Relaxed structures from a DFT study of interstitial C at the coincidence interface of Al-terminated θ-CuAl2(001) with two sheets of graphene

They can include metastable forms and reference structures, such as a clean host or a free molecule. Learned potentials proposed many of the starting structures, and made any amorphous part.

A periodic cell (Al64CCu32), relaxed in r2SCAN+rVV10:
97
Lattice="11.9776 0 0 0 11.9776 0 0 0 9.5793" pbc="T T T"
Al 8.051 0.945 0.041
Al 2.036 0.963 -0.001
Al 5.042 2.048 0.019
Al 6.954 3.957 0.023
Al 9.957 5.045 0.001
Al 3.941 5.065 0.04
Al 2.046 6.954 0
Al 8.038 6.96 0.003
Al 5.048 8.035 0
Al 11.041 8.046 0.002
Al 3.954 11.023 -0.001
Cu 0.008 0.009 1.198
Cu 2.99 3.006 1.196
Cu 9.002 3.003 1.199
Cu 0.007 5.997 1.198
Cu 5.998 6.006 1.201
Cu 3 8.991 1.198
Cu 8.993 8.995 1.198
Cu 5.995 11.975 1.197
Al 3.936 0.944 2.348
Al 9.954 0.959 2.396
Al 6.949 2.047 2.375
Al 0.962 2.052 2.397
Al 5.036 3.96 2.377
Al 11.031 3.953 2.4
Al 2.037 5.045 2.398
Al 8.052 5.06 2.359
Al 3.955 6.958 2.396
Al 9.946 6.954 2.398
Al 0.954 8.043 2.393
Al 6.947 8.035 2.399
Al 5.047 9.947 2.397
Al 11.04 9.939 2.393
Al 2.046 11.034 2.397
Al 8.034 11.025 2.398
Cu 0.016 0.007 3.587
Cu 6.005 0.011 3.591
Cu 3 3.014 3.591
Cu 8.987 2.992 3.594
Cu 5.986 5.992 3.596
Cu 11.973 6 3.588
Cu 3 9.001 3.587
Cu 8.991 8.981 3.588
Al 8.094 0.902 4.749
Al 4.945 1.959 4.699
Al 7.031 4.037 4.71
Al 3.896 5.103 4.747
Al 2.042 0.963 4.793
Al 11.047 2.041 4.779
Al 0.942 3.966 4.774
Al 9.95 5.043 4.791
Al 2.011 6.984 4.781
Al 8.037 6.957 4.794
Al 11.034 8.042 4.786
Al 5.033 8.051 4.777
Al 0.955 9.942 4.786
Al 6.954 9.929 4.773
Al 3.956 11.026 4.793
Al 9.981 10.999 4.78
Cu 0.009 0.01 5.987
Cu 2.951 3.004 5.986
C 5.989 2.986 5.988
Cu 9.04 3.006 5.99
Cu 0.006 5.997 5.987
Cu 5.999 6.045 5.99
Cu 3.002 8.989 5.988
Cu 8.987 8.995 5.988
Cu 5.995 11.94 5.986
Al 3.892 0.902 7.227
Al 9.95 0.963 7.183
Al 0.947 2.04 7.2
Al 11.05 3.965 7.199
Al 2.045 5.047 7.178
Al 8.101 5.104 7.23
Al 3.96 6.955 7.186
Al 9.982 6.989 7.194
Al 0.957 8.042 7.19
Al 6.957 8.054 7.202
Al 5.034 9.929 7.197
Al 11.036 9.945 7.188
Al 2.012 10.996 7.194
Al 8.034 11.03 7.183
Al 7.043 1.962 7.272
Al 4.958 4.043 7.268
Cu 5.984 0.012 8.381
Cu 11.974 0.008 8.386
Cu 3.005 2.995 8.382
Cu 8.991 3.013 8.384
Cu 0.02 6 8.388
Cu 6.009 5.993 8.385
Cu 3.002 8.982 8.388
Cu 8.992 9.003 8.389
Al 11.033 2.055 9.575
Al 0.961 3.954 9.575
Al 0.953 9.939 9.578
Al 6.945 9.947 9.578
Al 9.949 11.031 9.576

A periodic cell (Al64CCu32), relaxed in r2SCAN+rVV10:
97
Lattice="11.9776 0 0 0 11.9776 0 0 0 9.5793" pbc="T T T"
Al 5.05 2.048 0.011
Al 6.967 3.957 0.011
Al 3.965 5.043 0.006
Al 2.067 6.945 0.003
Al 5.02 8 0
Al 11.041 8.033 0.006
Al 0.977 9.94 0.016
Cu 0.07 0.006 1.209
Cu 5.96 0.005 1.202
C 9.025 0.038 1.206
Cu 3.014 3.001 1.206
Cu 9.006 3.047 1.208
Cu 0.021 5.998 1.205
Cu 6.014 5.992 1.206
Cu 9.002 8.943 1.202
Cu 3.016 8.991 1.207
Al 3.955 0.969 2.415
Al 0.982 2.048 2.402
Al 6.907 2.11 2.444
Al 5.02 3.99 2.414
Al 11.045 3.963 2.401
Al 2.068 5.046 2.407
Al 8.047 5.059 2.42
Al 3.967 6.946 2.408
Al 9.968 6.938 2.416
Al 1.013 8.004 2.413
Al 6.964 8.032 2.399
Al 5.052 9.945 2.401
Al 11.107 9.886 2.446
Al 2.082 11.022 2.42
Al 10.06 1.056 2.505
Al 7.973 10.956 2.473
Cu 6.017 0.019 3.598
Cu 3.008 3.004 3.607
Cu 8.997 3.002 3.603
Cu 0.024 5.988 3.607
Cu 6.01 6.008 3.606
Cu 3.029 8.988 3.606
Cu 9.016 8.999 3.596
Cu 0.026 11.974 3.604
Al 2.063 0.959 4.797
Al 8.053 0.966 4.818
Al 5.049 2.052 4.797
Al 0.978 3.955 4.796
Al 6.968 3.965 4.796
Al 9.955 5.044 4.797
Al 3.962 5.051 4.801
Al 2.07 6.947 4.801
Al 8.055 6.955 4.793
Al 5.056 8.035 4.796
Al 11.046 8.031 4.796
Al 0.988 9.944 4.796
Al 6.951 9.93 4.83
Al 3.972 11.036 4.793
Al 9.966 11.03 4.816
Al 11.068 2.07 4.85
Cu 0.034 0.006 5.998
Cu 6.001 0.009 5.993
Cu 3.017 3.003 5.996
Cu 9.007 3.015 5.997
Cu 0.025 5.999 5.995
Cu 6.009 5.994 5.995
Cu 3.017 8.992 5.996
Cu 9.004 8.985 5.991
Al 3.969 0.956 7.196
Al 9.96 0.964 7.176
Al 0.989 2.049 7.195
Al 6.951 2.067 7.153
Al 5.053 3.958 7.197
Al 11.048 3.967 7.194
Al 8.057 5.043 7.196
Al 2.071 5.05 7.195
Al 3.961 6.944 7.192
Al 9.954 6.955 7.192
Al 0.979 8.035 7.194
Al 6.964 8.029 7.189
Al 5.045 9.944 7.192
Al 11.061 9.925 7.154
Al 2.064 11.035 7.199
Al 8.049 11.033 7.168
Cu 0.02 0.016 8.392
Cu 3.028 3.003 8.386
Cu 9.017 3 8.392
Cu 0.022 6.007 8.384
Cu 6.009 5.986 8.384
Cu 3.005 8.988 8.386
Cu 8.992 8.997 8.387
Cu 6.011 11.975 8.388
Al 7.958 1.048 9.5
Al 11.108 2.108 9.545
Al 6.899 9.884 9.543
Al 10.043 10.944 9.506
Al 2.076 0.97 9.573
Al 1.011 3.992 9.578
Al 9.967 5.058 9.576
Al 8.044 6.934 9.57
Al 3.951 11.024 9.574

A periodic cell (Al64CCu32), relaxed in r2SCAN+rVV10:
97
Lattice="11.9776 0 0 0 11.9776 0 0 0 9.5793" pbc="T T T"
Al 8.035 0.967 0.025
Al 11.008 2.05 0.004
Al 0.945 3.958 0.013
Al 6.966 3.991 0.02
Al 9.919 5.045 0.017
Al 3.941 5.056 0.029
Al 2.018 6.932 0.024
Al 8.021 6.947 0.014
Al 5.018 8.033 0.009
Al 10.974 7.997 0.021
Al 6.935 9.942 0.009
Al 9.909 11.02 0.026
Al 1.941 1.047 0.094
Al 5.087 2.107 0.057
Al 0.877 9.882 0.053
Al 4.029 10.94 0.101
Cu 5.975 0.015 1.212
Cu 2.993 2.994 1.212
Cu 8.982 3.003 1.214
Cu 5.976 6.004 1.215
Cu 11.964 5.984 1.215
Cu 2.969 8.99 1.208
Cu 8.959 8.988 1.214
Cu 11.966 11.974 1.208
Al 3.937 0.957 2.43
Al 9.922 0.955 2.401
Al 6.941 2.047 2.407
Al 0.924 2.066 2.446
Al 5.021 3.962 2.409
Al 11.007 3.956 2.406
Al 2.032 5.035 2.407
Al 8.025 5.047 2.407
Al 3.929 6.948 2.404
Al 9.914 6.94 2.406
Al 0.938 8.024 2.406
Al 6.933 8.033 2.402
Al 5.036 9.922 2.448
Al 10.998 9.941 2.406
Al 2.026 11.026 2.424
Al 8.018 11.034 2.403
Cu 5.985 0.004 3.606
Cu 11.953 0.006 3.602
Cu 2.982 3.006 3.608
Cu 8.969 2.998 3.603
Cu 5.977 5.996 3.604
Cu 11.962 5.992 3.605
Cu 2.979 8.976 3.603
Cu 8.969 8.988 3.604
Al 2.021 0.961 4.784
Al 8.015 0.955 4.806
Al 10.998 2.047 4.803
Al 5.037 2.061 4.768
Al 0.94 3.96 4.803
Al 6.93 3.956 4.803
Al 3.931 5.036 4.805
Al 9.916 5.044 4.799
Al 2.031 6.948 4.803
Al 8.024 6.94 4.798
Al 5.018 8.025 4.804
Al 11.008 8.036 4.803
Al 0.919 9.922 4.753
Al 6.937 9.939 4.803
Al 3.933 11.025 4.782
Al 9.924 11.031 4.803
Cu 11.962 0.016 5.996
Cu 2.971 2.993 6.003
Cu 8.957 3.002 5.994
Cu 5.976 5.982 5.993
Cu 11.962 6.003 5.993
Cu 2.989 8.99 5.997
Cu 8.977 8.986 5.993
Cu 5.97 11.971 6
Al 4.015 1.038 7.121
Al 1.93 10.939 7.101
Al 9.903 0.968 7.18
Al 6.934 2.045 7.198
Al 0.88 2.105 7.154
Al 5.021 3.959 7.2
Al 10.973 3.986 7.187
Al 8.018 5.044 7.191
Al 2.018 5.053 7.184
Al 3.939 6.931 7.179
Al 9.918 6.945 7.192
Al 0.941 8.028 7.199
Al 6.965 8.001 7.186
Al 5.079 9.882 7.156
Al 11.004 9.943 7.198
Al 8.031 11.021 7.185
Cu 6.025 0.007 8.397
Cu 11.913 0.006 8.391
Cu 2.983 3.047 8.397
Cu 8.969 3 8.392
Cu 5.972 5.998 8.394
Cu 11.964 5.992 8.394
Cu 2.979 8.942 8.392
Cu 8.971 8.99 8.393
C 2.97 11.959 8.396

A periodic cell (Al60C81Cu30), relaxed in r2SCAN+rVV10 with the first 58 atoms held:
171
Lattice="5.9905 5.9905 0 -11.981 5.9905 0 -0.4196 -0.4196 19.7198" pbc="T T T"
C -1.664 1.918 14.944
C -3.055 2.309 14.935
C 0.729 2.502 14.941
C -0.66 2.914 14.92
C -5.859 3.106 14.927
C -7.25 3.51 14.918
C -1.061 4.307 14.917
C -2.451 4.716 14.936
C -7.655 4.902 14.927
C -9.041 5.315 14.938
C -0.06 5.302 14.94
C -5.254 5.507 14.93
C 3.722 5.499 14.941
C 2.335 5.91 14.925
C -2.864 6.102 14.932
C -4.254 6.506 14.918
C -9.45 6.704 14.92
C -10.842 7.105 14.925
C 1.934 7.302 14.92
C -8.452 7.706 14.935
C 0.545 7.71 14.938
C -4.659 7.897 14.932
C -6.044 8.309 14.936
C -2.257 8.504 14.942
C -8.843 9.097 14.944
C -6.454 9.7 14.917
C -7.846 10.1 14.92
C -5.459 10.701 14.94
C -1.261 0.516 14.996
C 1.737 3.51 14.996
C -3.456 3.708 14.985
C -4.858 4.113 14.963
C 1.332 4.911 14.953
C -6.648 5.902 14.963
C -11.84 6.102 14.953
C -0.46 6.701 14.998
C -1.862 7.109 14.981
C -7.053 7.305 14.985
C -3.652 8.898 14.981
C -4.059 10.301 14.998
Cu -1.098 0.675 17.244
Cu 1.895 3.673 17.244
Cu -3.961 3.789 17.232
Cu -6.971 6.799 17.232
Cu -0.973 6.787 17.231
Cu -3.974 9.788 17.231
Al -3.086 1.701 18.49
Al -6.033 2.825 18.484
Al -0.11 2.755 18.494
Al -7.935 4.728 18.484
Al -1.942 4.727 18.487
Al 3.975 4.66 18.494
Al -10.982 5.792 18.486
Al -4.933 5.828 18.483
Al 1.022 5.769 18.486
Al -9.06 7.675 18.49
Al -3.03 7.73 18.478
Al -6.034 8.819 18.487
Al 1.434 2.107 1.114
Al -1.535 3.205 1.072
Al -5.64 5.147 1.06
Al 0.338 5.12 1.11
Al -8.628 6.235 1.1
Al -2.637 6.25 1.072
Al 3.339 6.197 1.119
Al -4.541 8.136 1.107
Al 1.46 8.106 1.072
Al -7.55 9.214 1.102
Al -1.529 9.229 1.106
Al -5.639 11.108 1.112
Cu -3.586 4.182 2.205
Cu -0.598 1.164 2.3
Cu 2.388 4.158 2.302
Cu -6.595 7.186 2.286
Cu -0.59 7.175 2.28
Cu -3.588 10.18 2.288
Al -2.627 2.119 3.417
Al -5.654 3.222 3.411
Al -1.521 5.137 3.414
Al -4.557 6.24 3.406
Al 0.381 3.183 3.513
Al 4.423 5.124 3.491
Al -7.566 5.166 3.493
Al -10.546 6.215 3.494
Al 1.438 6.199 3.486
Al -8.624 8.131 3.497
Al -2.626 8.147 3.476
Al -5.627 9.224 3.474
Cu -3.59 4.183 4.506
Cu -0.592 1.168 4.719
Cu 2.402 4.162 4.708
Cu -6.593 7.186 4.697
Cu -0.594 7.176 4.698
Cu -3.599 10.184 4.686
Al -4.538 2.108 5.747
Al -1.492 3.267 5.743
Al -5.694 5.091 5.729
Al -2.639 6.258 5.746
Al 3.364 6.212 5.831
Al -4.557 8.134 5.81
Al 1.427 2.166 5.941
Al 0.4 5.196 5.873
Al -8.628 6.203 5.91
Al -7.546 9.216 5.877
Al -1.59 9.161 5.856
Al -5.627 11.116 5.873
Cu -3.589 4.187 6.738
Cu -0.647 1.252 7.201
Cu 2.374 4.218 7.229
Cu -6.55 7.108 7.166
Cu -0.594 7.183 7.222
Cu -3.569 10.139 7.19
Al 0.131 3.491 8.05
Al -7.345 4.896 8.032
Al 1.697 6.463 8.039
Al -2.874 7.924 8.026
Al 4.521 5.086 8.111
Al -10.523 6.258 8.139
Al -8.64 8.072 8.138
Al -5.659 9.204 8.124
Al -2.585 2.486 8.336
Al -5.334 3.183 8.305
Al -1.87 5.221 8.328
Al -4.61 5.934 8.288
C -3.612 4.213 8.731
C 1.821 3.597 11.644
C -8.557 4.001 11.641
C 2.824 4.6 11.642
C -8.961 5.394 11.631
C 0.025 5.393 11.649
C -10.355 5.799 11.628
C 2.421 5.992 11.648
C -7.958 6.396 11.636
C 1.028 6.396 11.645
C -10.76 7.193 11.639
C -8.363 7.79 11.631
C -9.757 8.195 11.639
C -5.967 8.389 11.635
C -7.359 8.794 11.633
C -3.569 8.988 11.643
C -4.963 9.393 11.631
C -7.764 10.186 11.638
C -5.368 10.786 11.633
C -6.76 11.19 11.641
C -1.174 0.602 11.653
C -2.567 1.005 11.661
C -0.171 1.605 11.652
C -2.971 2.398 11.68
C -4.365 2.803 11.689
C -0.575 2.998 11.662
C -1.968 3.402 11.684
C -7.165 3.597 11.659
C 0.429 4.001 11.652
C -4.769 4.196 11.707
C -6.16 4.599 11.68
C -2.373 4.794 11.691
C -3.766 5.199 11.706
C -1.37 5.797 11.66
C -6.566 5.992 11.659
C -4.169 6.59 11.675
C -5.562 6.995 11.655
C -1.774 7.192 11.658
C -3.166 7.595 11.66
C 0.623 7.791 11.66
C -0.771 8.195 11.656
Cu -1.038 0.725 19.613
Cu 1.946 3.73 19.622
Cu -3.997 3.767 19.575
Cu -6.998 6.771 19.598
Cu -1.005 6.763 19.601
Cu -3.993 9.756 19.61

A periodic cell (Al60C81Cu30), relaxed in r2SCAN+rVV10 with the first 58 atoms held:
171
Lattice="5.9905 5.9905 0 -11.981 5.9905 0 -0.4196 -0.4196 19.7198" pbc="T T T"
C -1.664 1.918 14.944
C -3.055 2.309 14.935
C 0.729 2.502 14.941
C -0.66 2.914 14.92
C -5.859 3.106 14.927
C -7.25 3.51 14.918
C -1.061 4.307 14.917
C -2.451 4.716 14.936
C -7.655 4.902 14.927
C -9.041 5.315 14.938
C -0.06 5.302 14.94
C -5.254 5.507 14.93
C 3.722 5.499 14.941
C 2.335 5.91 14.925
C -2.864 6.102 14.932
C -4.254 6.506 14.918
C -9.45 6.704 14.92
C -10.842 7.105 14.925
C 1.934 7.302 14.92
C -8.452 7.706 14.935
C 0.545 7.71 14.938
C -4.659 7.897 14.932
C -6.044 8.309 14.936
C -2.257 8.504 14.942
C -8.843 9.097 14.944
C -6.454 9.7 14.917
C -7.846 10.1 14.92
C -5.459 10.701 14.94
C -1.261 0.516 14.996
C 1.737 3.51 14.996
C -3.456 3.708 14.985
C -4.858 4.113 14.963
C 1.332 4.911 14.953
C -6.648 5.902 14.963
C -11.84 6.102 14.953
C -0.46 6.701 14.998
C -1.862 7.109 14.981
C -7.053 7.305 14.985
C -3.652 8.898 14.981
C -4.059 10.301 14.998
Cu -1.098 0.675 17.244
Cu 1.895 3.673 17.244
Cu -3.961 3.789 17.232
Cu -6.971 6.799 17.232
Cu -0.973 6.787 17.231
Cu -3.974 9.788 17.231
Al -3.086 1.701 18.49
Al -6.033 2.825 18.484
Al -0.11 2.755 18.494
Al -7.935 4.728 18.484
Al -1.942 4.727 18.487
Al 3.975 4.66 18.494
Al -10.982 5.792 18.486
Al -4.933 5.828 18.483
Al 1.022 5.769 18.486
Al -9.06 7.675 18.49
Al -3.03 7.73 18.478
Al -6.034 8.819 18.487
Al 1.426 2.12 1.118
Al -1.548 3.214 1.102
Al -5.631 5.133 1.089
Al 0.35 5.121 1.113
Al -8.629 6.247 1.073
Al -2.623 6.221 1.108
Al 3.332 6.21 1.115
Al -4.528 8.107 1.072
Al 1.461 8.119 1.103
Al -7.538 9.214 1.1
Al -1.519 9.213 1.077
Al -5.653 11.117 1.081
Cu -3.585 10.17 2.208
Cu -0.616 1.178 2.301
Cu -3.583 4.173 2.285
Cu 2.393 4.169 2.302
Cu -6.58 7.175 2.277
Cu -0.575 7.164 2.29
Al -7.51 5.137 3.411
Al -10.55 6.232 3.417
Al -2.619 8.108 3.408
Al -5.653 9.211 3.413
Al -2.629 2.137 3.495
Al -5.598 3.194 3.494
Al 0.363 3.214 3.491
Al -1.547 5.126 3.475
Al 4.407 5.155 3.513
Al -4.549 6.201 3.475
Al 1.444 6.207 3.495
Al -8.618 8.137 3.485
Cu -3.585 10.164 4.509
Cu -0.604 1.185 4.719
Cu -3.575 4.164 4.685
Cu 2.39 4.184 4.707
Cu -6.582 7.171 4.697
Cu -0.583 7.162 4.7
Al -8.627 6.248 5.747
Al -4.538 8.089 5.747
Al -1.479 9.259 5.733
Al -5.686 11.072 5.744
Al 1.433 2.136 5.832
Al -2.619 6.214 5.813
Al -4.54 2.155 5.91
Al -1.55 3.225 5.873
Al 0.364 5.13 5.878
Al -5.582 5.188 5.855
Al 3.37 6.182 5.941
Al -7.582 9.15 5.866
Cu -3.585 10.16 6.74
Cu -0.543 1.11 7.202
Cu 2.429 4.137 7.227
Cu -3.604 4.21 7.19
Cu -6.583 7.166 7.221
Cu -0.627 7.241 7.169
Al -5.815 3.463 8.035
Al 4.675 4.856 8.048
Al -4.303 6.426 8.029
Al -8.873 7.886 8.038
Al -2.652 2.092 8.136
Al 0.284 3.265 8.111
Al -1.512 5.141 8.123
Al 1.455 6.267 8.141
Al -7.826 5.179 8.304
Al -10.58 5.874 8.334
Al -2.563 8.417 8.29
Al -5.296 9.126 8.337
C -3.557 10.143 8.733
C -0.221 1.507 11.648
C -3.021 2.3 11.627
C -4.414 2.705 11.63
C -0.625 2.9 11.636
C -2.017 3.304 11.627
C 1.772 3.499 11.641
C 0.379 3.903 11.635
C -4.818 4.098 11.639
C 2.775 4.502 11.637
C -2.422 4.697 11.626
C -3.815 5.101 11.634
C -0.025 5.296 11.631
C -1.418 5.7 11.63
C 2.372 5.894 11.633
C 0.978 6.299 11.625
C -4.219 6.494 11.648
C -5.612 6.897 11.648
C 3.375 6.897 11.638
C -8.413 7.693 11.646
C 0.573 7.693 11.633
C -9.806 8.098 11.65
C -7.41 8.695 11.642
C -7.814 10.088 11.643
C -1.224 0.503 11.65
C -7.215 3.499 11.679
C -6.211 4.502 11.66
C -9.011 5.295 11.694
C -10.404 5.7 11.68
C -6.615 5.894 11.655
C -8.009 6.298 11.662
C -10.809 7.094 11.659
C -1.823 7.094 11.653
C -3.216 7.499 11.67
C -0.82 8.097 11.655
C -6.016 8.291 11.65
C -3.619 8.89 11.7
C -5.012 9.295 11.679
C -2.616 9.893 11.707
C -5.417 10.687 11.679
C -6.81 11.091 11.657
Cu -1.044 0.738 19.613
Cu 1.956 3.73 19.622
Cu -4 3.766 19.606
Cu -6.994 6.763 19.596
Cu -1 6.756 19.603
Cu -3.996 9.756 19.579

A periodic cell (Al60C81Cu30), relaxed in r2SCAN+rVV10 with the first 58 atoms held:
171
Lattice="5.9905 5.9905 0 -11.981 5.9905 0 -0.4196 -0.4196 19.7198" pbc="T T T"
C -1.664 1.918 14.944
C -3.055 2.309 14.935
C 0.729 2.502 14.941
C -0.66 2.914 14.92
C -5.859 3.106 14.927
C -7.25 3.51 14.918
C -1.061 4.307 14.917
C -2.451 4.716 14.936
C -7.655 4.902 14.927
C -9.041 5.315 14.938
C -0.06 5.302 14.94
C -5.254 5.507 14.93
C 3.722 5.499 14.941
C 2.335 5.91 14.925
C -2.864 6.102 14.932
C -4.254 6.506 14.918
C -9.45 6.704 14.92
C -10.842 7.105 14.925
C 1.934 7.302 14.92
C -8.452 7.706 14.935
C 0.545 7.71 14.938
C -4.659 7.897 14.932
C -6.044 8.309 14.936
C -2.257 8.504 14.942
C -8.843 9.097 14.944
C -6.454 9.7 14.917
C -7.846 10.1 14.92
C -5.459 10.701 14.94
C -1.261 0.516 14.996
C 1.737 3.51 14.996
C -3.456 3.708 14.985
C -4.858 4.113 14.963
C 1.332 4.911 14.953
C -6.648 5.902 14.963
C -11.84 6.102 14.953
C -0.46 6.701 14.998
C -1.862 7.109 14.981
C -7.053 7.305 14.985
C -3.652 8.898 14.981
C -4.059 10.301 14.998
Cu -1.098 0.675 17.244
Cu 1.895 3.673 17.244
Cu -3.961 3.789 17.232
Cu -6.971 6.799 17.232
Cu -0.973 6.787 17.231
Cu -3.974 9.788 17.231
Al -3.086 1.701 18.49
Al -6.033 2.825 18.484
Al -0.11 2.755 18.494
Al -7.935 4.728 18.484
Al -1.942 4.727 18.487
Al 3.975 4.66 18.494
Al -10.982 5.792 18.486
Al -4.933 5.828 18.483
Al 1.022 5.769 18.486
Al -9.06 7.675 18.49
Al -3.03 7.73 18.478
Al -6.034 8.819 18.487
Al 1.438 2.089 1.081
Al -1.543 3.217 1.099
Al -5.625 5.135 1.091
Al 0.33 5.133 1.081
Al -8.616 6.217 1.108
Al -2.636 6.235 1.103
Al 3.327 6.225 1.081
Al -4.532 8.121 1.104
Al 1.447 8.134 1.108
Al -7.532 9.2 1.071
Al -1.539 9.225 1.11
Al -5.646 11.103 1.109
Cu 2.389 4.162 2.216
Cu -0.608 1.169 2.287
Cu -3.587 4.186 2.286
Cu -6.572 7.165 2.289
Cu -0.602 7.183 2.292
Cu -3.588 10.163 2.292
Al 0.326 3.208 3.421
Al 4.459 5.125 3.421
Al 1.432 6.231 3.415
Al -8.614 8.104 3.416
Al -2.631 2.151 3.483
Al -5.623 3.228 3.477
Al -7.546 5.128 3.478
Al -1.575 5.162 3.498
Al -10.547 6.197 3.485
Al -4.55 6.213 3.488
Al -2.63 8.131 3.49
Al -5.602 9.18 3.5
Cu 2.394 4.172 4.518
Cu -0.599 1.175 4.705
Cu -3.598 4.19 4.688
Cu -6.58 7.161 4.704
Cu -0.603 7.182 4.705
Cu -3.583 10.151 4.696
Al 0.297 5.088 5.746
Al -7.484 9.255 5.743
Al -4.555 2.137 5.813
Al 1.445 2.1 5.756
Al -8.619 6.212 5.815
Al 3.349 6.247 5.755
Al -1.59 3.163 5.865
Al -5.63 5.124 5.862
Al -2.631 6.191 5.916
Al -4.557 8.149 5.922
Al -1.555 9.213 5.873
Al -5.59 11.177 5.871
Cu 2.399 4.175 6.751
Cu -0.595 1.181 7.234
Cu -3.568 4.139 7.194
Cu -0.553 7.105 7.177
Cu -6.636 7.239 7.178
Cu -3.615 10.198 7.208
Al -2.884 1.915 8.036
Al -1.354 4.892 8.045
Al -10.283 6.441 8.039
Al -5.841 9.456 8.046
Al -5.68 3.237 8.107
Al -7.482 5.109 8.104
Al -4.544 6.253 8.126
Al -2.659 8.064 8.124
Al 0.655 3.171 8.313
Al 4.135 5.192 8.32
Al 1.382 5.909 8.326
Al -8.568 8.447 8.336
C 2.394 4.182 8.751
C -3.099 2.419 11.642
C -4.493 2.824 11.639
C -2.096 3.422 11.639
C -7.292 3.618 11.648
C -8.685 4.021 11.642
C -4.897 4.217 11.642
C -6.29 4.621 11.65
C -2.501 4.815 11.635
C -3.893 5.22 11.637
C -9.089 5.414 11.639
C -10.483 5.819 11.638
C -1.497 5.819 11.642
C -6.694 6.013 11.647
C -8.086 6.417 11.645
C -4.297 6.613 11.644
C -5.69 7.017 11.645
C -1.901 7.212 11.645
C -3.294 7.616 11.648
C 0.495 7.811 11.644
C -0.898 8.216 11.645
C -6.094 8.41 11.646
C -3.697 9.008 11.644
C -5.09 9.413 11.64
C -5.495 10.806 11.643
C -1.302 0.622 11.659
C -2.695 1.025 11.663
C 1.094 1.222 11.657
C -0.299 1.626 11.655
C 2.096 2.226 11.684
C -0.703 3.018 11.657
C 1.693 3.618 11.711
C 0.301 4.021 11.683
C 4.088 4.217 11.69
C 2.697 4.62 11.715
C 5.092 5.219 11.661
C -0.104 5.414 11.663
C 2.294 6.012 11.688
C 0.9 6.417 11.66
C -8.492 7.811 11.661
C -7.487 8.815 11.665
Cu -1.041 0.731 19.61
Cu 1.95 3.728 19.588
Cu -3.994 3.767 19.607
Cu -6.991 6.756 19.599
Cu -1.008 6.77 19.603
Cu -4.002 9.755 19.611
